Relaxed structures from a DFT study of the reaction As (adatom) + Si (top layer) → As (top layer) + Si (adatom) (an adatom's exchange into the top layer) on clean Si0.75Ge0.25(001)-2×1, strained to the lattice of Si (−1.0%)

They can include metastable forms and reference structures, such as a clean host or a free molecule. Learned potentials proposed many of the starting structures, and made any amorphous part.

A slab (AsGe27H32Si85, net moment 1 μB), relaxed in r2SCAN+rVV10 with the first 64 atoms held:
145
Lattice="15.3748 0 0 0 15.3748 0 0 0 25" pbc="T T F"
H 1.922 0.796 6.033
H 5.766 0.796 6.033
H 9.609 0.796 6.033
H 13.453 0.758 6
H 1.922 3.047 6.033
H 5.766 3.047 6.033
H 9.609 3.047 6.033
H 13.453 3.085 6
H 1.922 4.64 6.033
H 5.766 4.64 6.033
H 9.609 4.602 6
H 13.453 4.602 6
H 1.922 6.891 6.033
H 5.766 6.891 6.033
H 9.609 6.929 6
H 13.453 6.929 6
H 1.922 8.446 6
H 5.766 8.483 6.033
H 9.609 8.483 6.033
H 13.453 8.483 6.033
H 5.766 10.735 6.033
H 9.609 10.735 6.033
H 13.453 10.735 6.033
H 1.922 10.773 6
H 1.922 12.327 6.033
H 5.766 12.327 6.033
H 9.609 12.327 6.033
H 13.453 12.327 6.033
H 1.922 14.579 6.033
H 5.766 14.579 6.033
H 9.609 14.579 6.033
H 13.453 14.579 6.033
Si 1.922 1.922 7.009
Si 5.766 1.922 7.009
Si 9.609 1.922 7.009
Ge 13.453 1.922 7.009
Si 1.922 5.766 7.009
Si 5.766 5.766 7.009
Ge 9.609 5.766 7.009
Ge 13.453 5.766 7.009
Ge 1.922 9.609 7.009
Si 5.766 9.609 7.009
Si 9.609 9.609 7.009
Si 13.453 9.609 7.009
Si 1.922 13.453 7.009
Si 5.766 13.453 7.009
Si 9.609 13.453 7.009
Si 13.453 13.453 7.009
Si 0 1.922 8.391
Ge 3.844 1.922 8.391
Si 7.687 1.922 8.391
Si 11.531 1.922 8.391
Ge 0 5.766 8.391
Si 3.844 5.766 8.391
Si 7.687 5.766 8.391
Si 11.531 5.766 8.391
Si 0 9.609 8.391
Si 3.844 9.609 8.391
Si 7.687 9.609 8.391
Si 11.531 9.609 8.391
Ge 0 13.453 8.391
Ge 3.844 13.453 8.391
Si 7.687 13.453 8.391
Si 11.531 13.453 8.391
Si 7.648 3.85 9.737
Si 11.601 3.844 9.74
Si 7.695 11.527 9.732
Si 11.572 11.53 9.738
Si 7.648 0.002 9.767
Ge 11.551 -0.001 9.797
Si 15.322 0.024 9.782
Si 15.359 3.819 9.772
Si 3.881 3.87 9.765
Si 3.851 7.691 9.754
Ge 7.621 7.684 9.796
Ge 11.526 7.689 9.784
Si 15.352 7.715 9.766
Si 0.008 11.505 9.76
Si 3.881 11.505 9.758
Ge 3.858 15.369 9.85
Si 1.939 3.839 11.044
Ge 9.625 3.85 11.049
Si 1.909 7.696 11.049
Si 1.951 11.518 11.042
Si 9.633 11.528 11.021
Si 9.564 0.004 11.093
Si 9.574 7.696 11.121
Si 1.855 15.37 11.106
Si 13.475 3.815 11.205
Si 5.777 3.858 11.18
Si 5.697 7.687 11.232
Ge 5.802 11.536 11.214
Ge 13.483 11.533 11.227
Si 13.462 0.011 11.261
Ge 13.467 7.716 11.262
Si 5.793 15.35 11.257
Si 1.907 1.934 12.4
Si 9.642 1.916 12.427
Si 1.906 5.763 12.37
Si 9.635 5.778 12.438
Si 1.927 9.613 12.393
Si 9.631 9.639 12.401
Si 1.929 13.422 12.401
Si 9.633 13.432 12.366
Ge 5.71 1.946 12.636
Si 13.417 1.936 12.643
Ge 13.463 5.725 12.69
Ge 5.72 5.756 12.667
Ge 5.769 9.583 12.709
Si 13.456 9.633 12.71
Si 5.772 13.453 12.668
Si 13.5 13.471 12.652
Si 11.433 2.046 13.93
Si 3.69 2.081 13.942
Si 3.677 5.651 13.942
Si 0.138 5.872 13.945
Si 0.109 9.52 13.932
Si 11.435 9.72 13.948
Si 3.757 13.316 13.915
Ge 11.454 13.341 13.921
Si 7.81 13.413 13.885
Si 0.11 13.542 13.942
Ge 0.052 1.83 13.975
Ge 7.766 1.905 13.959
Si 11.431 5.646 13.984
Ge 7.792 5.915 14.005
Si 7.839 9.49 13.97
Si 3.71 9.71 13.964
Si 1.018 3.862 14.72
Si 2.818 7.689 14.674
Si 10.567 7.69 14.686
Si 0.988 11.534 14.697
Si 8.77 11.467 14.702
Ge 2.87 15.367 14.727
Ge 8.785 3.889 14.88
Si 10.875 0.027 14.999
Si 8.536 15.311 15.028
Si 3.238 3.862 15.442
Si 0.604 7.701 15.393
Si 0.58 15.332 15.449
Si 11.104 3.83 15.483
Si 8.366 7.746 15.473
Ge 3.277 11.535 15.547
Si 10.978 11.508 15.463
As 9.711 0.056 17.061

A slab (AsGe27H32Si85, net moment 1 μB), relaxed in r2SCAN+rVV10 with the first 64 atoms held:
145
Lattice="15.3748 0 0 0 15.3748 0 0 0 25" pbc="T T F"
H 1.922 0.796 6.033
H 5.766 0.796 6.033
H 9.609 0.796 6.033
H 13.453 0.758 6
H 1.922 3.047 6.033
H 5.766 3.047 6.033
H 9.609 3.047 6.033
H 13.453 3.085 6
H 1.922 4.64 6.033
H 5.766 4.64 6.033
H 9.609 4.602 6
H 13.453 4.602 6
H 1.922 6.891 6.033
H 5.766 6.891 6.033
H 9.609 6.929 6
H 13.453 6.929 6
H 1.922 8.446 6
H 5.766 8.483 6.033
H 9.609 8.483 6.033
H 13.453 8.483 6.033
H 5.766 10.735 6.033
H 9.609 10.735 6.033
H 13.453 10.735 6.033
H 1.922 10.773 6
H 1.922 12.327 6.033
H 5.766 12.327 6.033
H 9.609 12.327 6.033
H 13.453 12.327 6.033
H 1.922 14.579 6.033
H 5.766 14.579 6.033
H 9.609 14.579 6.033
H 13.453 14.579 6.033
Si 1.922 1.922 7.009
Si 5.766 1.922 7.009
Si 9.609 1.922 7.009
Ge 13.453 1.922 7.009
Si 1.922 5.766 7.009
Si 5.766 5.766 7.009
Ge 9.609 5.766 7.009
Ge 13.453 5.766 7.009
Ge 1.922 9.609 7.009
Si 5.766 9.609 7.009
Si 9.609 9.609 7.009
Si 13.453 9.609 7.009
Si 1.922 13.453 7.009
Si 5.766 13.453 7.009
Si 9.609 13.453 7.009
Si 13.453 13.453 7.009
Si 0 1.922 8.391
Ge 3.844 1.922 8.391
Si 7.687 1.922 8.391
Si 11.531 1.922 8.391
Ge 0 5.766 8.391
Si 3.844 5.766 8.391
Si 7.687 5.766 8.391
Si 11.531 5.766 8.391
Si 0 9.609 8.391
Si 3.844 9.609 8.391
Si 7.687 9.609 8.391
Si 11.531 9.609 8.391
Ge 0 13.453 8.391
Ge 3.844 13.453 8.391
Si 7.687 13.453 8.391
Si 11.531 13.453 8.391
Si 7.604 3.848 9.739
Si 11.559 3.843 9.74
Si 3.891 7.689 9.746
Si 7.666 11.529 9.745
Si 11.536 11.53 9.742
Ge 3.899 -0.001 9.836
Si 7.672 0.003 9.756
Ge 11.582 0 9.797
Si 15.356 0.027 9.772
Si 15.322 3.817 9.776
Si 3.842 3.867 9.773
Si 0.022 7.714 9.763
Ge 7.673 7.68 9.792
Ge 11.578 7.685 9.784
Si 3.842 11.509 9.766
Si 15.343 11.506 9.769
Ge 9.573 3.84 11.049
Si 1.963 7.696 11.045
Si 9.599 11.521 11.041
Si 1.905 0.01 11.079
Si 1.889 3.839 11.056
Si 9.635 7.672 11.118
Si 1.902 11.53 11.057
Si 9.593 15.372 11.08
Si 13.509 0.011 11.248
Si 13.423 3.813 11.206
Si 5.729 3.851 11.196
Si 5.751 7.68 11.212
Ge 13.43 11.531 11.241
Ge 5.755 11.553 11.226
Si 5.833 15.365 11.246
Ge 13.53 7.713 11.265
Si 1.91 1.924 12.4
Si 9.596 1.905 12.424
Si 1.914 5.769 12.376
Si 1.922 9.611 12.395
Si 9.659 9.613 12.396
Si 9.624 13.437 12.375
Si 1.921 13.46 12.391
Si 9.631 5.757 12.45
Si 13.413 1.924 12.633
Ge 5.734 1.935 12.656
Ge 13.476 5.719 12.691
Ge 5.738 5.766 12.664
Ge 5.755 9.574 12.686
Si 13.462 9.621 12.721
Si 5.764 13.486 12.669
Si 13.5 13.487 12.651
Si 3.698 1.827 13.944
Si 11.422 1.844 13.918
Si 3.696 5.877 13.94
Si 11.428 9.509 13.935
Si 7.834 9.614 13.912
Si 0.116 9.729 13.947
Si 0.111 13.336 13.929
Si 7.798 13.445 13.89
Si 3.741 13.602 13.909
Ge 11.455 13.577 13.919
Ge 0.048 2.025 13.966
Ge 7.769 2.055 14.035
Si 0.15 5.654 13.958
Ge 7.791 5.662 14.04
Si 11.446 5.865 13.981
Si 3.708 9.458 13.955
Si 8.756 0.033 14.696
Si 2.83 3.852 14.675
Si 10.572 3.856 14.726
Si 0.999 7.698 14.682
Si 8.791 7.673 14.735
Ge 2.875 11.541 14.735
Si 0.983 15.35 14.7
Si 8.517 11.54 15.029
Si 10.858 11.522 15.011
Si 10.965 0.048 15.426
Si 3.21 7.669 15.424
Si 11.007 7.704 15.425
Si 0.577 11.539 15.43
Ge 3.27 0.008 15.539
Si 0.633 3.871 15.455
Ge 8.318 3.848 15.692
As 9.694 11.617 17.071

A slab (AsGe27H32Si85, net moment 1 μB), relaxed in r2SCAN+rVV10 with the first 64 atoms held:
145
Lattice="15.3748 0 0 0 15.3748 0 0 0 25" pbc="T T F"
H 1.922 0.796 6.033
H 5.766 0.796 6.033
H 9.609 0.796 6.033
H 13.453 0.758 6
H 1.922 3.047 6.033
H 5.766 3.047 6.033
H 9.609 3.047 6.033
H 13.453 3.085 6
H 1.922 4.64 6.033
H 5.766 4.64 6.033
H 9.609 4.602 6
H 13.453 4.602 6
H 1.922 6.891 6.033
H 5.766 6.891 6.033
H 9.609 6.929 6
H 13.453 6.929 6
H 1.922 8.446 6
H 5.766 8.483 6.033
H 9.609 8.483 6.033
H 13.453 8.483 6.033
H 5.766 10.735 6.033
H 9.609 10.735 6.033
H 13.453 10.735 6.033
H 1.922 10.773 6
H 1.922 12.327 6.033
H 5.766 12.327 6.033
H 9.609 12.327 6.033
H 13.453 12.327 6.033
H 1.922 14.579 6.033
H 5.766 14.579 6.033
H 9.609 14.579 6.033
H 13.453 14.579 6.033
Si 1.922 1.922 7.009
Si 5.766 1.922 7.009
Si 9.609 1.922 7.009
Ge 13.453 1.922 7.009
Si 1.922 5.766 7.009
Si 5.766 5.766 7.009
Ge 9.609 5.766 7.009
Ge 13.453 5.766 7.009
Ge 1.922 9.609 7.009
Si 5.766 9.609 7.009
Si 9.609 9.609 7.009
Si 13.453 9.609 7.009
Si 1.922 13.453 7.009
Si 5.766 13.453 7.009
Si 9.609 13.453 7.009
Si 13.453 13.453 7.009
Si 0 1.922 8.391
Ge 3.844 1.922 8.391
Si 7.687 1.922 8.391
Si 11.531 1.922 8.391
Ge 0 5.766 8.391
Si 3.844 5.766 8.391
Si 7.687 5.766 8.391
Si 11.531 5.766 8.391
Si 0 9.609 8.391
Si 3.844 9.609 8.391
Si 7.687 9.609 8.391
Si 11.531 9.609 8.391
Ge 0 13.453 8.391
Ge 3.844 13.453 8.391
Si 7.687 13.453 8.391
Si 11.531 13.453 8.391
Si 7.604 3.848 9.739
Si 11.559 3.843 9.74
Si 3.891 7.689 9.746
Si 7.666 11.529 9.745
Si 11.536 11.53 9.742
Ge 3.9 -0.001 9.836
Si 7.672 0.003 9.756
Ge 11.583 0.001 9.796
Si 15.356 0.026 9.772
Si 15.322 3.817 9.776
Si 3.842 3.867 9.773
Si 0.022 7.713 9.763
Ge 7.673 7.68 9.793
Ge 11.577 7.685 9.785
Si 3.842 11.509 9.766
Si 15.343 11.506 9.769
Ge 9.572 3.841 11.049
Si 1.963 7.696 11.045
Si 9.599 11.521 11.041
Si 1.905 0.01 11.079
Si 9.593 -0.001 11.077
Si 1.889 3.839 11.056
Si 9.635 7.675 11.12
Si 1.902 11.531 11.057
Si 13.509 0.01 11.248
Si 13.423 3.812 11.206
Si 5.729 3.851 11.196
Si 5.751 7.68 11.211
Ge 13.43 11.53 11.24
Ge 5.755 11.553 11.226
Si 5.834 15.364 11.247
Ge 13.531 7.712 11.264
Si 1.91 1.924 12.4
Si 9.597 1.905 12.424
Si 1.914 5.769 12.376
Si 9.631 5.758 12.45
Si 1.922 9.611 12.395
Si 9.66 9.616 12.399
Si 9.623 13.44 12.372
Si 1.921 13.46 12.391
Si 13.413 1.923 12.634
Ge 5.734 1.934 12.657
Ge 13.477 5.718 12.691
Ge 5.738 5.766 12.663
Ge 5.754 9.573 12.684
Si 13.463 9.619 12.721
Si 5.765 13.485 12.67
Si 13.5 13.485 12.651
Si 3.697 1.827 13.944
Si 11.423 1.841 13.921
Si 3.696 5.876 13.94
Si 11.432 9.508 13.937
Si 7.831 9.616 13.913
Si 0.116 9.727 13.946
Si 0.111 13.335 13.93
Si 7.801 13.449 13.888
Si 3.742 13.601 13.91
Ge 11.453 13.576 13.917
Ge 0.048 2.024 13.966
Ge 7.769 2.056 14.035
Si 0.15 5.653 13.958
Ge 7.79 5.662 14.039
Si 11.447 5.862 13.979
Si 3.708 9.457 13.954
Si 8.758 0.035 14.697
Si 2.829 3.852 14.675
Si 10.573 3.853 14.727
Si 1 7.697 14.681
Si 8.791 7.674 14.729
Ge 2.875 11.54 14.735
Si 0.981 15.348 14.701
Si 8.519 11.541 15.026
Si 10.857 11.521 15.01
Si 10.967 0.044 15.427
Si 3.211 7.668 15.423
Si 11.006 7.699 15.423
Si 0.578 11.537 15.429
Ge 3.269 0.007 15.539
Si 0.632 3.87 15.455
Ge 8.32 3.849 15.692
As 9.694 11.552 17.073

A slab (AsGe27H32Si85, net moment 1 μB), relaxed in r2SCAN+rVV10 with the first 64 atoms held:
145
Lattice="15.3748 0 0 0 15.3748 0 0 0 25" pbc="T T F"
H 1.922 0.796 6.033
H 5.766 0.796 6.033
H 9.609 0.796 6.033
H 13.453 0.758 6
H 1.922 3.047 6.033
H 5.766 3.047 6.033
H 9.609 3.047 6.033
H 13.453 3.085 6
H 1.922 4.64 6.033
H 5.766 4.64 6.033
H 9.609 4.602 6
H 13.453 4.602 6
H 1.922 6.891 6.033
H 5.766 6.891 6.033
H 9.609 6.929 6
H 13.453 6.929 6
H 1.922 8.446 6
H 5.766 8.483 6.033
H 9.609 8.483 6.033
H 13.453 8.483 6.033
H 5.766 10.735 6.033
H 9.609 10.735 6.033
H 13.453 10.735 6.033
H 1.922 10.773 6
H 1.922 12.327 6.033
H 5.766 12.327 6.033
H 9.609 12.327 6.033
H 13.453 12.327 6.033
H 1.922 14.579 6.033
H 5.766 14.579 6.033
H 9.609 14.579 6.033
H 13.453 14.579 6.033
Si 1.922 1.922 7.009
Si 5.766 1.922 7.009
Si 9.609 1.922 7.009
Ge 13.453 1.922 7.009
Si 1.922 5.766 7.009
Si 5.766 5.766 7.009
Ge 9.609 5.766 7.009
Ge 13.453 5.766 7.009
Ge 1.922 9.609 7.009
Si 5.766 9.609 7.009
Si 9.609 9.609 7.009
Si 13.453 9.609 7.009
Si 1.922 13.453 7.009
Si 5.766 13.453 7.009
Si 9.609 13.453 7.009
Si 13.453 13.453 7.009
Si 0 1.922 8.391
Ge 3.844 1.922 8.391
Si 7.687 1.922 8.391
Si 11.531 1.922 8.391
Ge 0 5.766 8.391
Si 3.844 5.766 8.391
Si 7.687 5.766 8.391
Si 11.531 5.766 8.391
Si 0 9.609 8.391
Si 3.844 9.609 8.391
Si 7.687 9.609 8.391
Si 11.531 9.609 8.391
Ge 0 13.453 8.391
Ge 3.844 13.453 8.391
Si 7.687 13.453 8.391
Si 11.531 13.453 8.391
Si 7.642 3.847 9.743
Si 11.587 3.841 9.734
Si 7.704 11.535 9.746
Si 11.566 11.534 9.745
Si 7.639 0.002 9.765
Ge 11.539 0.001 9.794
Si 15.344 0.013 9.758
Si 0.005 3.829 9.755
Si 3.882 3.87 9.761
Si 3.856 7.691 9.754
Ge 7.637 7.679 9.812
Ge 11.52 7.687 9.79
Si 15.345 7.712 9.772
Si -0.001 11.507 9.769
Si 3.878 11.505 9.754
Ge 3.86 15.369 9.844
Si 1.943 3.842 11.045
Si 1.908 7.697 11.044
Si 1.948 11.517 11.042
Si 9.552 0.012 11.099
Ge 9.621 3.861 11.069
Si 9.643 11.548 11.057
Si 1.86 15.368 11.099
Si 13.489 3.849 11.15
Si 5.762 3.863 11.185
Si 5.7 7.675 11.235
Si 9.59 7.674 11.161
Ge 5.794 11.531 11.21
Ge 13.47 11.535 11.246
Si 13.483 15.349 11.2
Ge 13.453 7.709 11.277
Si 5.785 15.356 11.256
Si 1.891 1.931 12.393
Si 9.464 1.921 12.44
Si 1.9 5.769 12.369
Si 1.922 9.611 12.392
Si 9.636 9.641 12.415
Si 1.925 13.424 12.396
Si 9.638 13.47 12.409
Si 13.515 1.929 12.483
Si 9.598 5.755 12.502
Ge 5.698 1.944 12.636
Ge 13.448 5.702 12.706
Ge 5.744 5.758 12.681
Ge 5.764 9.578 12.703
Si 13.446 9.63 12.726
Si 5.754 13.451 12.652
Si 13.495 13.489 12.666
Si 11.502 1.953 13.641
Si 3.675 2.076 13.927
Si 3.68 5.647 13.929
Si 0.13 5.879 13.941
Si 0.106 9.517 13.932
Si 3.748 13.315 13.914
Si 0.112 13.546 13.938
Si 7.772 13.452 13.883
Ge 0.035 1.829 13.968
Ge 7.69 2.06 14.038
Si 7.832 9.505 13.966
Si 3.706 9.701 13.96
Si 11.425 9.718 13.968
Ge 11.471 13.42 14.002
Si 11.427 5.625 14.052
Ge 7.793 5.719 14.054
Si 1.001 3.865 14.705
Si 2.813 7.678 14.668
Si 10.532 7.683 14.727
Si 0.986 11.532 14.692
Si 8.736 11.502 14.696
Ge 2.856 15.367 14.722
Si 10.689 0.122 14.979
Si 8.344 0.009 15.053
Si 10.483 3.677 15.067
Si 3.218 3.856 15.425
Si 0.599 7.701 15.398
Si 8.334 7.692 15.374
Ge 3.27 11.529 15.541
Si 10.939 11.524 15.462
Si 0.558 15.334 15.45
Ge 8.119 3.867 15.691
As 11.838 1.938 16.016

A slab (AsGe27H32Si85, net moment 1 μB), relaxed in r2SCAN+rVV10 with the first 64 atoms held:
145
Lattice="15.3748 0 0 0 15.3748 0 0 0 25" pbc="T T F"
H 1.922 0.796 6.033
H 5.766 0.796 6.033
H 9.609 0.796 6.033
H 13.453 0.758 6
H 1.922 3.047 6.033
H 5.766 3.047 6.033
H 9.609 3.047 6.033
H 13.453 3.085 6
H 1.922 4.64 6.033
H 5.766 4.64 6.033
H 9.609 4.602 6
H 13.453 4.602 6
H 1.922 6.891 6.033
H 5.766 6.891 6.033
H 9.609 6.929 6
H 13.453 6.929 6
H 1.922 8.446 6
H 5.766 8.483 6.033
H 9.609 8.483 6.033
H 13.453 8.483 6.033
H 5.766 10.735 6.033
H 9.609 10.735 6.033
H 13.453 10.735 6.033
H 1.922 10.773 6
H 1.922 12.327 6.033
H 5.766 12.327 6.033
H 9.609 12.327 6.033
H 13.453 12.327 6.033
H 1.922 14.579 6.033
H 5.766 14.579 6.033
H 9.609 14.579 6.033
H 13.453 14.579 6.033
Si 1.922 1.922 7.009
Si 5.766 1.922 7.009
Si 9.609 1.922 7.009
Ge 13.453 1.922 7.009
Si 1.922 5.766 7.009
Si 5.766 5.766 7.009
Ge 9.609 5.766 7.009
Ge 13.453 5.766 7.009
Ge 1.922 9.609 7.009
Si 5.766 9.609 7.009
Si 9.609 9.609 7.009
Si 13.453 9.609 7.009
Si 1.922 13.453 7.009
Si 5.766 13.453 7.009
Si 9.609 13.453 7.009
Si 13.453 13.453 7.009
Si 0 1.922 8.391
Ge 3.844 1.922 8.391
Si 7.687 1.922 8.391
Si 11.531 1.922 8.391
Ge 0 5.766 8.391
Si 3.844 5.766 8.391
Si 7.687 5.766 8.391
Si 11.531 5.766 8.391
Si 0 9.609 8.391
Si 3.844 9.609 8.391
Si 7.687 9.609 8.391
Si 11.531 9.609 8.391
Ge 0 13.453 8.391
Ge 3.844 13.453 8.391
Si 7.687 13.453 8.391
Si 11.531 13.453 8.391
Si 7.612 3.844 9.746
Si 11.555 3.838 9.747
Si 3.824 11.499 9.747
Si 7.673 11.532 9.739
Si 11.543 11.529 9.74
Ge 3.875 0.009 9.818
Si 7.674 0 9.755
Si 15.348 0.027 9.77
Si 15.332 3.82 9.77
Si 3.853 3.866 9.778
Si 0.021 7.714 9.767
Si 3.904 7.694 9.757
Ge 7.682 7.683 9.803
Ge 11.565 7.691 9.801
Si 15.352 11.504 9.758
Ge 11.568 15.372 9.804
Si 1.968 7.695 11.044
Si 9.606 11.504 11.043
Si 1.895 0.013 11.078
Si 1.895 3.841 11.055
Ge 9.573 3.82 11.078
Si 1.902 11.527 11.057
Si 9.581 15.348 11.108
Si 5.805 0.022 11.201
Si 13.502 0.006 11.247
Si 5.741 3.849 11.211
Si 13.435 3.826 11.191
Si 5.769 7.698 11.236
Si 9.627 7.684 11.164
Ge 5.736 11.52 11.174
Ge 13.45 11.52 11.222
Ge 13.529 7.721 11.273
Si 1.912 1.926 12.399
Si 1.92 5.769 12.377
Si 1.932 9.608 12.398
Si 9.67 9.636 12.448
Si 9.721 13.403 12.396
Si 1.932 13.462 12.383
Si 9.551 1.87 12.46
Si 9.624 5.746 12.47
Si 5.684 13.48 12.525
Si 13.443 1.938 12.605
Si 13.537 13.47 12.627
Ge 5.742 1.927 12.677
Ge 13.478 5.72 12.693
Ge 5.746 5.772 12.673
Ge 5.793 9.607 12.719
Si 13.461 9.631 12.726
Si 7.714 13.472 13.657
Si 3.696 1.827 13.941
Si 11.452 1.93 13.868
Si 3.701 5.876 13.943
Si 0.121 9.738 13.945
Si 0.132 13.337 13.922
Ge 11.548 13.337 13.949
Si 3.755 13.6 13.896
Ge 0.056 2.036 13.969
Si 0.155 5.661 13.956
Si 11.449 5.863 13.988
Si 3.725 9.46 13.953
Si 11.448 9.653 13.97
Si 7.855 9.754 14.016
Ge 7.768 1.978 14.096
Ge 7.794 5.689 14.057
Si 2.833 3.853 14.682
Si 1.002 7.708 14.68
Si 8.784 7.74 14.745
Ge 2.891 11.54 14.727
Si 0.99 15.356 14.693
Si 10.538 3.881 14.762
Si 8.835 11.682 15.024
Si 8.546 15.249 15.001
Si 10.891 15.359 15.039
Si 11.003 7.75 15.337
Si 3.215 7.673 15.421
Si 0.594 11.547 15.429
Ge 3.284 0.003 15.531
Si 0.631 3.881 15.459
Si 11.142 11.483 15.455
Ge 8.286 3.845 15.712
As 7.481 13.355 16.037

A slab (AsGe27H32Si85, net moment 1 μB), relaxed in r2SCAN+rVV10 with the first 64 atoms held:
145
Lattice="15.3748 0 0 0 15.3748 0 0 0 25" pbc="T T F"
H 1.922 0.796 6.033
H 5.766 0.796 6.033
H 9.609 0.796 6.033
H 13.453 0.758 6
H 1.922 3.047 6.033
H 5.766 3.047 6.033
H 9.609 3.047 6.033
H 13.453 3.085 6
H 1.922 4.64 6.033
H 5.766 4.64 6.033
H 9.609 4.602 6
H 13.453 4.602 6
H 1.922 6.891 6.033
H 5.766 6.891 6.033
H 9.609 6.929 6
H 13.453 6.929 6
H 1.922 8.446 6
H 5.766 8.483 6.033
H 9.609 8.483 6.033
H 13.453 8.483 6.033
H 5.766 10.735 6.033
H 9.609 10.735 6.033
H 13.453 10.735 6.033
H 1.922 10.773 6
H 1.922 12.327 6.033
H 5.766 12.327 6.033
H 9.609 12.327 6.033
H 13.453 12.327 6.033
H 1.922 14.579 6.033
H 5.766 14.579 6.033
H 9.609 14.579 6.033
H 13.453 14.579 6.033
Si 1.922 1.922 7.009
Si 5.766 1.922 7.009
Si 9.609 1.922 7.009
Ge 13.453 1.922 7.009
Si 1.922 5.766 7.009
Si 5.766 5.766 7.009
Ge 9.609 5.766 7.009
Ge 13.453 5.766 7.009
Ge 1.922 9.609 7.009
Si 5.766 9.609 7.009
Si 9.609 9.609 7.009
Si 13.453 9.609 7.009
Si 1.922 13.453 7.009
Si 5.766 13.453 7.009
Si 9.609 13.453 7.009
Si 13.453 13.453 7.009
Si 0 1.922 8.391
Ge 3.844 1.922 8.391
Si 7.687 1.922 8.391
Si 11.531 1.922 8.391
Ge 0 5.766 8.391
Si 3.844 5.766 8.391
Si 7.687 5.766 8.391
Si 11.531 5.766 8.391
Si 0 9.609 8.391
Si 3.844 9.609 8.391
Si 7.687 9.609 8.391
Si 11.531 9.609 8.391
Ge 0 13.453 8.391
Ge 3.844 13.453 8.391
Si 7.687 13.453 8.391
Si 11.531 13.453 8.391
Si 11.562 3.845 9.741
Si 0.044 7.703 9.744
Si 3.896 7.689 9.746
Si 7.651 11.529 9.742
Si 11.528 11.53 9.733
Si 15.367 11.517 9.744
Si 15.342 0.021 9.787
Si 15.319 3.817 9.779
Si 3.843 3.865 9.768
Si 7.62 3.854 9.753
Ge 7.667 7.684 9.8
Ge 11.556 7.689 9.787
Si 3.84 11.511 9.758
Ge 3.901 15.372 9.839
Si 7.682 15.373 9.773
Ge 11.576 15.373 9.804
Si 1.967 7.693 11.047
Si 9.589 11.539 11.034
Si 1.902 0.006 11.08
Si 1.89 3.835 11.052
Ge 9.597 3.86 11.079
Si 1.905 11.535 11.052
Si 9.605 15.364 11.116
Si 5.726 3.848 11.191
Si 13.416 3.801 11.214
Si 5.743 7.686 11.223
Si 9.622 7.703 11.151
Ge 13.544 7.675 11.207
Ge 5.736 11.559 11.221
Ge 13.454 11.567 11.174
Si 5.832 15.357 11.256
Si 13.486 15.364 11.278
Si 1.904 1.923 12.398
Si 9.593 1.914 12.445
Si 1.909 5.762 12.374
Si 1.908 9.615 12.387
Si 9.488 9.659 12.416
Si 9.599 13.418 12.411
Si 1.913 13.458 12.395
Si 9.617 5.796 12.487
Si 13.558 9.627 12.555
Ge 5.729 1.935 12.654
Si 13.398 1.913 12.652
Ge 13.477 5.722 12.692
Ge 5.726 5.755 12.656
Ge 5.736 9.591 12.684
Si 13.465 13.445 12.685
Si 5.776 13.478 12.68
Si 11.516 9.577 13.653
Si 3.691 1.828 13.942
Si 3.688 5.873 13.937
Si 3.691 9.468 13.941
Si 0.101 9.728 13.936
Si 0.098 13.32 13.931
Si 7.786 13.316 13.927
Si 3.74 13.596 13.908
Si 11.414 1.806 13.956
Ge 0.045 2.016 13.963
Ge 7.762 2.027 14.036
Si 0.147 5.639 13.956
Ge 7.776 5.692 14.012
Si 11.46 5.815 14.025
Si 7.752 9.75 13.981
Ge 11.419 13.411 14.007
Si 2.821 3.851 14.677
Si 0.978 7.692 14.665
Ge 2.856 11.543 14.734
Si 0.97 15.336 14.698
Si 8.677 15.328 14.678
Si 10.521 3.806 14.78
Si 10.637 7.816 15.018
Si 10.465 11.381 15.008
Si 8.3 7.758 15.06
Si 3.187 7.677 15.404
Si 0.551 11.528 15.436
Si 10.886 15.349 15.403
Ge 3.256 0.003 15.531
Si 0.62 3.86 15.46
Si 8.149 11.545 15.476
Ge 8.259 3.857 15.67
As 11.784 9.662 16.033
